Relaxed surfaces of Mg2Cu (I4/mcm)

Miller indices refer to the conventional cell with roughly a = 6.4 Å, c = 5.2 Å. A slab's termination, or an adsorbate's site, needn't be the most stable one. Unless it was free, the lattice is the bulk crystal's, which may come from another functional.

A (110) slab (4 Cu and 8 Mg atoms), relaxed in RPBE with the first 6 atoms held:
12
Lattice="5.3006 0 0 2.6503 4.6285 0 0 0 22.0253" pbc="T T F"
Mg 2.65 0.797 5.987
Mg 2.65 3.831 5.987
Mg 5.301 2.314 7.188
Cu 1.325 0 8.224
Cu 3.975 0 8.224
Mg 2.65 2.314 8.987
Mg 5.301 0.763 10.538
Mg 5.301 3.866 10.538
Mg 2.65 2.314 12.114
Cu 1.325 0 12.858
Cu 3.975 0 12.858
Mg 5.301 2.314 13.551

A (110) slab with H added as an adsorbate (12 Cu, 1 H and 24 Mg atoms), relaxed in RPBE with the first 18 atoms held:
37
Lattice="7.9509 4.6285 0 -7.9509 4.6285 0 0 0 22.0253" pbc="T T F"
Mg 0 2.314 5.975
Mg -2.65 6.943 5.975
Mg 2.65 6.943 5.975
Cu -6.626 4.628 6.667
Cu -3.975 4.628 6.667
Cu -1.325 4.628 6.667
Cu 1.325 4.628 6.667
Cu 3.975 4.628 6.667
Cu 6.626 4.628 6.667
Mg -2.65 2.314 7.412
Mg 2.65 2.314 7.412
Mg 0 6.943 7.412
Mg 0 0.763 8.987
Mg -5.301 3.866 8.987
Mg 0 3.866 8.987
Mg 5.301 3.866 8.987
Mg -2.65 5.391 8.987
Mg 2.65 5.391 8.987
Mg -2.707 2.314 10.522
Mg 2.65 2.314 10.533
Mg 0.057 6.943 10.522
Cu -1.325 4.628 11.268
Cu 1.339 4.603 11.331
Cu 3.961 4.603 11.331
Cu 6.626 4.628 11.268
Cu -6.612 4.654 11.331
Cu -3.99 4.654 11.331
Mg -0.034 2.314 12.189
Mg -2.616 6.943 12.189
Mg 2.65 6.943 12.353
Mg -2.63 3.815 13.497
Mg -0.021 5.442 13.497
Mg 5.321 5.442 13.497
Mg -0.021 8.443 13.497
Mg 2.65 3.812 13.558
Mg -5.301 5.445 13.558
H 2.65 2.314 14.707

A (110) slab with H added as an adsorbate (12 Cu, 1 H and 24 Mg atoms), relaxed in RPBE with the first 18 atoms held:
37
Lattice="7.9509 4.6285 0 -7.9509 4.6285 0 0 0 22.0253" pbc="T T F"
Mg -2.65 3.831 5.987
Mg 2.65 3.831 5.987
Mg -5.301 5.426 5.987
Mg 0 5.426 5.987
Mg 5.301 5.426 5.987
Mg 0 8.46 5.987
Mg 0 2.314 7.188
Mg -2.65 6.943 7.188
Mg 2.65 6.943 7.188
Cu -6.626 4.628 8.224
Cu -3.975 4.628 8.224
Cu -1.325 4.628 8.224
Cu 1.325 4.628 8.224
Cu 3.975 4.628 8.224
Cu 6.626 4.628 8.224
Mg -2.65 2.314 8.987
Mg 2.65 2.314 8.987
Mg 0 6.943 8.987
Mg 0.006 0.792 10.525
Mg 5.301 3.879 10.538
Mg -2.65 5.424 10.524
Mg 2.644 5.421 10.525
Mg -5.278 3.89 10.57
Mg -0.023 3.89 10.57
Mg -2.65 2.342 12.102
Mg 2.647 2.352 12.092
Mg 0.004 6.98 12.092
Cu 3.967 4.671 12.84
Cu 6.634 4.671 12.84
Cu -6.618 4.667 12.851
Cu -3.988 4.673 12.941
Cu -1.313 4.673 12.941
Cu 1.317 4.667 12.851
Mg -2.65 7.04 13.533
Mg 0.015 2.337 13.551
Mg 2.635 6.965 13.551
H -2.65 4.994 13.968

A (110) slab with H added as an adsorbate (12 Cu, 1 H and 24 Mg atoms), relaxed in RPBE with the first 18 atoms held:
37
Lattice="7.9509 4.6285 0 -7.9509 4.6285 0 0 0 22.0253" pbc="T T F"
Mg -2.65 3.831 5.987
Mg 2.65 3.831 5.987
Mg -5.301 5.426 5.987
Mg 0 5.426 5.987
Mg 5.301 5.426 5.987
Mg 0 8.46 5.987
Mg 0 2.314 7.188
Mg -2.65 6.943 7.188
Mg 2.65 6.943 7.188
Cu -6.626 4.628 8.224
Cu -3.975 4.628 8.224
Cu -1.325 4.628 8.224
Cu 1.325 4.628 8.224
Cu 3.975 4.628 8.224
Cu 6.626 4.628 8.224
Mg -2.65 2.314 8.987
Mg 2.65 2.314 8.987
Mg 0 6.943 8.987
Mg -0.009 0.769 10.529
Mg 5.293 3.842 10.536
Mg 0.009 3.859 10.529
Mg 2.658 5.415 10.536
Mg -5.281 3.885 10.575
Mg -2.67 5.372 10.575
Mg -2.649 2.319 12.078
Mg 2.649 2.31 12.078
Mg 0 6.943 12.148
Cu -6.671 4.634 12.827
Cu -1.28 4.623 12.827
Cu 3.975 4.628 12.848
Cu -3.975 4.628 12.936
Cu 1.358 4.641 12.86
Cu 6.593 4.616 12.86
Mg 0 2.314 13.521
Mg -2.694 6.889 13.6
Mg 2.694 6.997 13.6
H -3.975 4.628 14.504
